Relaxed structures: amorphous Al70Si30 oxynitride with 45% N

A learned potential made each cell by melting and quenching, and DFT then relaxed it at 0 K.

A cell of the glass, with its volume free (Al30N26O32Si13), relaxed in r2SCAN+rVV10:
101
Lattice="10.3527 0 0 0 10.3527 0 0 0 10.3527" pbc="T T T"
O 0.555 10.091 0.042
N 10.128 6.499 0.059
N 3.295 4.111 0.247
O 5.179 1.053 0.266
Si 4.058 7.598 0.492
N 5.978 4.453 0.616
Si 1.065 1.124 0.7
Al 3.915 2.263 0.684
O 2.449 7.078 0.719
O 7.542 9.8 0.734
N 10.137 2.205 1.136
Al 6.478 0.748 1.44
N 7.528 2.232 1.428
N 8.456 4.784 1.437
Si 9.329 6.329 1.517
O 8.357 7.64 1.787
Si 6.95 3.824 1.852
O 4.733 7.69 1.948
Al 3.1 4.23 2.067
O 1.648 0.692 2.283
Al 10.175 3.925 2.271
Al 1.804 6.728 2.352
Al 8.97 1.692 2.489
Si 7.995 9.071 2.498
N 3.941 2.568 2.564
O 1.554 3.52 2.636
O 9.315 10.19 2.61
N 0.179 5.892 2.702
Al 0.652 9.775 3.005
N 6.678 10.099 3.021
N 3.138 5.692 3.148
O 1.652 8.335 3.051
Al 2.254 2.049 3.41
N 6.366 3.859 3.439
Al 4.548 6.955 3.488
N 9.304 3.056 3.804
Si 4.978 2.993 3.951
O 8.308 8.346 4.083
Si 6.375 0.282 4.613
O 5.499 1.581 4.559
Al 10.246 5.861 4.585
Al 7.74 4.029 4.703
N 5.895 6.83 4.687
Al 2.685 4.864 4.793
O 3.545 7.592 4.843
O 0.377 9.514 4.753
N 1.267 1.724 4.912
N 8.49 5.697 4.851
Al 1.941 8.285 4.87
Si 7.51 7.015 4.963
N 3.878 3.528 5.115
Si 0.136 2.983 5.203
N 0.935 4.554 5.401
Al 9.043 9.262 5.496
O 0.863 7.081 5.568
O 5.382 9.662 5.629
N 7.678 0.258 5.759
O 2.611 9.653 5.866
Al 1.084 0.352 6.099
Al 4.684 6.738 6.112
O 6.801 3.709 6.189
O 3.209 5.616 6.44
O 7.873 7.994 6.365
N 9.512 2.758 6.569
Si 4.04 9.595 6.684
Al 6.753 9.325 6.828
Al 3.794 3.852 6.95
O 9.831 10.064 6.899
Al 1.233 5.947 6.994
Al 8.709 1.22 7.1
O 6.092 6.05 7.29
O 4.542 8.113 7.274
Si 6.507 4.368 7.626
O 9.822 5.835 7.605
N 4.179 0.443 7.829
O 2.51 2.995 7.795
Al 9.458 4.084 7.844
O 1.397 0.443 7.867
N 5.002 3.986 8.348
Al 2.728 1.357 8.402
O 1.095 7.914 8.376
O 1.827 5.387 8.642
N 7.834 4.039 8.719
Al 5.976 7.275 8.652
N 6.497 9.214 8.661
Al 0.392 9.55 8.673
N 8.375 1.027 8.931
Al 9.23 6.995 8.887
O 9.1 8.78 9.008
O 0.029 3.411 9.224
Al 1.83 3.688 9.339
Al 4.963 10.143 9.323
O 7.531 6.705 9.402
Si 7.926 9.837 9.46
N 4.696 6.519 9.723
Al 1.4 6.758 9.672
Si 4.706 4.799 9.878
Al 8.892 2.469 10.024
N 2.362 1.765 10.173
Al 7.511 5.112 10.158
O 3.965 9.051 10.191

A cell of the glass, with its volume free (Al30N26O32Si13), relaxed in r2SCAN+rVV10:
101
Lattice="10.3758 0 0 0 10.3758 0 0 0 10.3758" pbc="T T T"
O 7.739 2.819 0.073
Al 1.019 8.615 0.237
O 7.769 6.538 0.389
Al 7.583 4.737 0.456
O 5.174 7.154 0.542
O 2.097 1.765 0.569
Si 0.865 2.936 0.617
O 10.147 7.598 0.636
O 9.929 2.106 1.015
Al 3.568 8.361 1.029
N 4.567 10.031 1.042
O 7.303 8.908 1.398
Si 4.759 4.042 1.48
O 0.895 4.213 1.527
O 3.282 4.826 1.5
Si 8.429 2.678 1.557
O 1.908 9.186 1.623
Al 3.515 1.087 1.718
N 4.622 2.465 1.909
N 8.371 4.284 2.07
Al 5.344 6.61 2.28
Al 6.475 10.335 2.306
N 7.524 1.595 2.536
O 3.834 7.492 2.529
Si 2.014 4.738 2.584
N 5.587 4.851 2.723
O 1.498 6.233 2.95
Si 7.928 8.189 2.898
N 9.232 7.163 3.239
Al 1.267 9.796 3.18
N 2.712 0.613 3.345
Al 5.886 2.458 3.275
Al 8.058 5.584 3.32
O 10.118 0.159 3.352
N 6.663 7.104 3.428
O 5.4 0.741 3.625
N 7.468 9.545 3.845
Al 8.561 0.681 3.897
Si 0.375 6.923 3.947
N 1.956 3.759 3.954
Al 3.316 7.647 4.184
Si 4.073 0.154 4.363
Al 2.24 2.052 4.413
N 1.501 8.305 4.426
Al 5.566 5.034 4.599
O 7.541 4.779 4.829
Al 6.226 8.464 4.793
N 4.425 8.979 4.785
O 5.419 3.208 4.855
O 3.907 6.123 4.859
O 8.237 1.776 5.292
N 0.166 5.961 5.327
O 3.667 1.322 5.508
O 0.905 1.735 5.478
Al 1.026 4.384 5.471
Si 1.38 8.551 6.16
Al 8.268 4.105 6.308
N 6.625 7.847 6.432
Al 5.439 3.319 6.627
O 2.374 4.449 6.621
N 5.451 5.204 6.599
Al 3.596 5.863 6.629
N 10.182 8.5 6.746
O 2.184 9.9 6.72
N 10.063 3.623 6.846
Al 9.829 6.722 6.846
Si 7.848 1.417 6.851
Si 0.195 1.954 6.896
O 6.762 0.242 6.974
O 8.229 5.774 7.146
Si 6.612 6.356 7.145
Al 3.244 1.042 7.183
N 2.486 7.449 7.151
N 7.106 2.933 7.419
N 9.365 0.975 7.57
O 4.116 2.683 7.681
Al 6.84 9.07 7.726
O 1.691 1.877 7.859
Al 2.723 3.716 8.201
Al 9.704 9.587 8.164
Al 2.524 9.016 8.365
Al 10.223 4.419 8.535
N 0.386 6.194 8.524
N 3.344 5.409 8.714
Si 2.088 6.596 8.69
O 6.226 6.629 8.719
N 3.499 0.163 8.828
O 8.234 8.695 8.831
O 5.786 9.108 9.199
N 0.827 9.786 9.228
Al 6.441 2.842 9.318
Al 1.834 0.861 9.414
O 1.135 3.547 9.446
O 5.802 1.305 9.56
Al 4.9 5.865 9.623
O 8.974 4.777 9.653
Si 4.929 0.022 9.776
N 2.566 7.798 9.851
Al 9.426 6.479 10.007
Al 6.858 7.951 10.205
N 5.67 4.344 10.325

A cell of the glass, with its volume free (Al30N26O32Si13), relaxed in r2SCAN+rVV10:
101
Lattice="10.3096 0 0 0 10.3096 0 0 0 10.3096" pbc="T T T"
Si 6.899 0.394 0.127
Al 5.614 5.24 0.231
O 5.016 3.508 0.347
Al 3.732 0.139 0.416
O 7.851 1.745 0.426
O 6.72 6.75 0.405
Si 0.21 4.15 0.541
Al 0.505 9.496 0.488
N 1.857 0.844 0.605
O 9.607 5.683 0.627
N 1.802 4.856 0.759
N 4.135 8.506 0.925
O 1.213 7.966 1.357
O 6.934 9.814 1.439
Al 5.562 7.494 1.588
N 9.887 3.103 1.727
N 4.448 1.147 1.841
Al 8.913 1.52 1.88
N 4.904 5.669 1.927
Al 0.287 6.51 1.944
N 9.99 0.016 1.983
Al 4.623 2.891 1.958
Al 2.78 8.321 2.148
Al 1.311 0.958 2.375
Al 2.792 5.203 2.379
O 9.36 7.372 2.854
O 5.974 3.445 2.979
O 3.266 3.558 2.964
O 6.5 7.872 2.994
O 0.975 5.299 3.111
N 2.548 9.861 3.103
O 7.714 1.294 3.185
O 3.051 6.946 3.246
Al 6.914 9.73 3.221
Si 4.042 0.445 3.28
Al 0.133 3.742 3.33
Si 5.67 5.093 3.328
Al 9.759 9.077 3.342
O 7.243 5.418 3.697
N 1.07 2.182 3.994
Al 7.327 2.781 3.96
Al 7.846 7.22 3.968
O 5.337 9.99 3.956
N 8.182 9.117 4.406
Al 2.799 2.731 4.518
N 9.009 3.598 4.517
N 4.636 5.286 4.641
N 3.599 1.144 4.783
Si 3.727 6.725 4.795
N 0.386 9.498 4.873
Al 2.023 10.204 4.905
Al 10.084 2.282 5.407
Si 8.052 4.685 5.461
N 6.651 3.328 5.61
N 8.189 6.414 5.632
N 4.692 7.96 5.551
Si 9.203 9.733 5.646
O 2.413 6.484 5.677
Al 4.579 9.992 5.718
O 9.055 1.014 5.991
O 3.263 3.474 6.129
Al 4.981 4.267 6.191
O 2.798 9.694 6.417
O 0.65 3.345 6.509
N 5.919 0.496 6.764
Si 6.57 2.105 6.917
Si 8.914 7.082 6.988
Si 5.321 7.317 6.952
O 8.505 4.427 7.148
N 9.03 8.754 7.094
N 5.606 5.698 7.232
Al 1.777 6.449 7.245
O 0.008 6.301 7.278
Si 2.238 3.232 7.443
O 5.392 3.039 7.675
Al 10.285 4.457 7.736
O 1.823 1.649 7.784
O 7.712 2.124 8.043
N 1.829 4.826 8.043
Al 7.125 5.199 8.047
Al 2.012 9.546 7.992
N 5.345 8.387 8.231
O 2.289 7.712 8.329
Si 6.012 9.97 8.26
O 8.105 6.645 8.415
Si 9.108 9.356 8.708
N 0.32 10.123 8.947
O 3.22 3.155 8.957
N 7.555 9.915 9.07
Al 4.802 2.474 9.233
O 3.234 9.73 9.182
Al 1.023 1.529 9.368
Al 8.246 2.948 9.448
N 10.098 3.334 9.352
Al 3.842 7.955 9.399
N 5.397 0.738 9.613
O 7.166 4.415 9.621
Al 2.827 4.848 9.567
O 4.167 6.028 9.647
O 9.374 8.292 10.026
Al 8.388 6.825 10.19

A cell of the glass, with its volume free (Al31N27O32Si13), relaxed in r2SCAN+rVV10:
103
Lattice="10.4658 0 0 0 10.4658 0 0 0 10.4658" pbc="T T T"
O 8.03 4.471 0.079
N 7.652 8.107 0.109
N 2.94 9.763 0.155
O 9.616 2.273 0.365
Al 7.286 9.866 0.438
N 0.087 8.234 0.549
Al 9.722 4.087 0.592
Al 1.109 6.695 0.64
N 4.778 1.896 0.743
N 4.368 4.67 0.917
Si 3.618 3.118 0.972
O 0.939 0.496 1.138
O 5.041 7.336 1.216
Al 4.414 9.179 1.236
O 0.414 5.223 1.369
Al 1.535 9.237 1.362
Al 9.752 0.904 1.551
Al 7.254 4.038 1.693
O 2.17 7.445 1.846
N 5.978 10.148 1.768
N 8.561 9.978 1.899
Si 5.717 1.396 2.015
Si 4.896 5.853 2.036
O 2.481 3.019 2.073
O 6.572 5.628 2.175
Al 9.664 8.489 2.154
O 8.943 4.149 2.424
N 7.037 2.397 2.477
O 9.222 6.875 2.749
O 3.58 9.256 2.882
O 0.558 9.328 3.03
Si 7.186 9.755 2.964
Al 10.195 5.365 3.07
O 9.995 1.485 3.173
Al 7.566 6.641 3.325
O 4.818 1.346 3.412
N 4.127 6.18 3.517
Al 2.948 7.628 3.474
O 7.016 8.252 3.466
Al 1.859 2.863 3.627
Al 9.021 2.846 3.707
O 5.33 3.897 3.843
Al 3.696 0.132 4.086
O 0.263 3.675 4.07
Al 0.513 0.289 4.182
O 7.099 0.331 4.178
Al 6.124 2.386 4.336
N 2.162 1.205 4.432
O 0.581 5.987 4.478
Si 4.244 4.821 4.584
O 7.729 5.594 4.654
N 2.779 3.955 4.876
N 2.208 8.006 5.092
N 8.048 2.594 5.258
Al 8.124 0.697 5.534
N 9.849 0.16 5.611
Al 1.084 4.507 5.638
Si 0.914 7.104 5.649
N 4.226 10.057 5.744
Al 3.127 2.262 5.783
N 5.068 2.18 6.01
O 5.122 5.128 6.062
Al 6.862 5.778 6.111
N 10.019 7.947 6.23
Al 2.889 9.032 6.428
O 10.028 4.159 6.699
O 7.242 7.363 6.743
Si 5.207 0.543 6.766
Si 8.609 3.271 6.764
Si 10.351 9.581 6.819
N 6.935 0.322 6.896
N 1.386 5.944 6.865
Al 5.668 3.592 7.073
O 2.249 2.801 7.181
O 1.437 9.688 7.223
N 7.391 4.383 7.334
Si 8.707 7.708 7.279
O 3.368 8.073 7.949
N 8.891 1.987 7.966
N 9.06 9.36 8.14
Si 7.935 0.452 8.238
Al 0.14 5.423 8.194
Al 2.562 6.503 8.157
N 4.448 0.526 8.324
Al 3.203 3.259 8.509
O 3.402 5.064 8.635
N 9.109 6.542 8.557
N 5.096 3.245 8.761
O 0.771 1.213 9.049
Al 7.666 5.351 8.982
Al 3.867 9.427 9.043
Si 10.076 2.283 9.154
O 10.394 3.949 9.303
N 6.076 6.139 9.341
O 1.318 6.324 9.418
Al 5.48 1.554 9.495
Al 4.865 4.884 9.608
N 7.169 0.715 9.707
Al 9.265 8.073 9.742
O 5.269 8.838 9.926
O 2.648 2.67 10.1
Al 2.005 0.912 10.253
Si 6.141 7.491 10.273

A cell of the glass, with its volume free (Al30N26O32Si13), relaxed in r2SCAN+rVV10:
101
Lattice="10.3401 0 0 0 10.3401 0 0 0 10.3401" pbc="T T T"
Al 2.154 2.244 0.031
O 4.02 1.998 0.084
Al 6.848 4.448 0.105
O 0.309 2.542 0.178
N 3.713 5.087 0.203
O 8.599 4.269 0.267
O 0.463 9.758 0.536
O 8.446 0.592 0.56
N 5.346 7.891 0.865
Si 7.146 1.436 1.039
Al 9.607 5.638 0.982
Si 5.352 9.586 1.017
O 8.174 6.792 1.123
O 2.31 7.857 1.277
Al 9.466 2.936 1.409
Si 6.502 6.792 1.521
Si 9.625 10.294 1.517
N 3.793 9.984 1.636
N 6.048 5.126 1.656
O 2.305 1.792 1.751
Al 4.141 1.504 1.886
Al 4.146 4.682 1.896
N 6.064 0.514 2.027
O 7.691 2.637 2.037
O 0.068 6.809 2.198
O 9.903 4.348 2.374
Si 2.671 9.086 2.448
N 9.995 1.335 2.536
Al 1.771 6.699 2.531
O 9.005 9.246 2.572
N 4.651 3.075 2.785
O 2.512 5.132 2.756
Al 8.804 7.527 2.782
Al 6.449 3.742 2.87
Si 1.331 1.318 2.992
O 6.902 7.356 3.037
O 2.948 7.788 3.493
N 1.642 10.003 3.45
Al 5.981 0.301 4.004
Al 9.287 4.503 4.045
Al 9.006 1.084 4.223
N 1.71 2.418 4.187
Al 1.83 4.285 4.217
N 7.464 4.431 4.194
O 5.037 5.944 4.264
O 8.763 6.611 4.356
Al 6.894 6.191 4.485
O 4.362 1 4.634
Al 4.005 2.772 4.569
Al 4.308 7.545 4.582
N 7.302 1.283 4.667
O 0.426 5.175 4.839
O 9.408 2.838 4.946
N 5.465 9.011 4.864
O 0.516 8.013 5.138
Si 1.161 9.492 5.177
Al 7.359 3.002 5.392
O 5.478 3.255 5.477
N 3.09 4.153 5.467
N 10.181 0.309 5.552
Al 0.576 2.06 5.597
Al 9.989 6.63 5.667
Al 4.394 5.358 5.936
Al 4.134 10.088 5.897
O 3.6 6.967 6.094
N 2.487 9.484 6.226
N 6.543 6.754 6.258
Si 6.279 8.433 6.386
O 1.293 2.591 7.033
Al 5.54 3.163 7.219
N 7.299 3.721 7.189
Al 2.503 3.908 7.23
N 7.389 9.561 7.229
N 9.198 6.233 7.306
Al 9.173 10.232 7.264
N 4.917 9.035 7.379
Al 7.382 5.679 7.526
Al 3.225 8.131 7.468
N 4.322 4.446 7.718
O 1.462 5.386 7.67
N 5.301 1.428 7.811
O 9.201 1.481 8.143
Si 5.991 10.125 8.105
Si 10.259 5.39 8.254
O 0.019 9.378 8.251
O 9.748 3.849 8.388
Al 8.208 2.901 8.506
Al 0.465 2.4 8.638
N 3.507 6.791 8.798
O 1.613 1.016 9.145
O 2.085 3.53 9.123
Si 4.664 5.514 9.075
N 6.375 5.63 9.152
O 2.515 8.967 9.221
Si 1.118 9.806 9.333
Si 5.293 1.611 9.492
Al 2.224 5.369 9.45
N 5.779 10.314 9.833
O 0.421 5.792 9.872
N 6.684 2.531 10.019
Al 3.542 7.822 10.298

A cell of the glass, with its volume free (Al30N26O32Si13), relaxed in r2SCAN+rVV10:
101
Lattice="10.4595 0 0 0 10.4595 0 0 0 10.4595" pbc="T T T"
Al 8.623 0.356 0.118
O 1.889 10.243 0.126
O 6.701 8.239 0.441
Al 8.42 7.788 0.513
O 9.436 9.225 0.456
O 1.142 5.193 0.565
O 0.75 2.758 0.731
Al 0.746 9.148 0.885
Al 1.551 1.234 1.039
Al 4.043 2.104 1.075
O 3.344 3.82 1.122
Al 1.763 6.721 1.248
Al 5.581 6.901 1.323
O 4.998 9.781 1.318
N 5.695 2.296 1.536
Al 0.306 4.126 1.741
O 6.46 5.327 1.732
O 8.303 0.856 1.846
O 0.375 0.232 1.941
O 3.164 6.238 2.172
O 8.798 7.066 2.211
O 2.844 1.383 2.285
O 9.125 4.29 2.41
Al 5.834 3.803 2.466
Si 2.998 4.659 2.491
N 0.934 7.987 2.488
Al 6.71 1.4 2.722
Al 7.904 5.584 2.753
Si 9.51 0.374 2.892
Si 5.245 9.288 2.881
N 5.787 7.674 2.974
N 1.496 4.261 3.176
Si 9.866 7.848 3.285
N 3.651 9.418 3.421
O 4.289 4.349 3.523
O 9.258 9.338 3.494
O 6.276 10.377 3.473
Si 3.119 0.532 3.71
N 7.012 3.007 3.763
Al 8.89 3.192 3.919
Al 2.064 8.711 3.903
N 9.675 1.591 3.981
O 4.2 1.443 4.479
N 7.136 5.685 4.487
Si 6.083 7.117 4.574
N 1.732 0.046 4.679
O 9.976 7.04 4.692
Si 1.08 4.13 4.856
N 9.867 4.265 5.11
Al 0.475 1.312 5.204
Al 3.807 5.049 5.203
Al 6.353 3.831 5.26
N 4.626 6.63 5.376
N 1.788 2.694 5.539
O 6.702 8.326 5.46
N 2.033 8.026 5.618
Al 8.502 5.304 5.733
N 2.029 5.262 5.77
Al 3.65 2.174 5.903
Al 0.783 6.733 5.947
N 4.663 3.721 6.233
Si 3.548 7.559 6.286
Al 2.401 9.886 6.444
O 7.52 3.954 6.52
O 4.127 9.127 6.474
Al 5.908 9.239 6.715
N 0.036 1.409 7.045
O 6.295 0.424 7.085
O 8.606 6.354 7.115
Si 1.556 2.234 7.226
N 2.943 1.212 7.336
Al 2.091 5.148 7.726
O 8.982 9.208 7.748
N 0.605 6.319 7.887
N 3.282 6.882 7.862
Si 4.841 3.841 8.018
O 6.228 7.973 8.04
Al 8.036 7.813 8.067
N 1.535 9.53 8.078
Al 10.257 10.308 8.055
Al 7.27 3.946 8.283
O 5.844 5.17 8.302
N 1.221 3.437 8.392
Si 9.491 5.777 8.527
Si 5.965 0.903 8.61
N 5.896 2.651 8.6
Al 9.98 2.651 8.558
Al 1.694 7.753 8.609
O 3.443 4.29 8.738
Al 4.995 6.766 8.706
N 8.986 4.145 8.82
Al 2.884 0.231 9.092
N 4.684 10.284 9.228
O 9.773 1.085 9.461
N 8.69 6.838 9.535
N 7.036 0.245 9.815
Al 2.124 3.589 10.094
O 2.916 1.888 10.16
O 4.616 6.799 10.377
O 1.449 7.768 10.364
Si 5.814 9.666 10.389
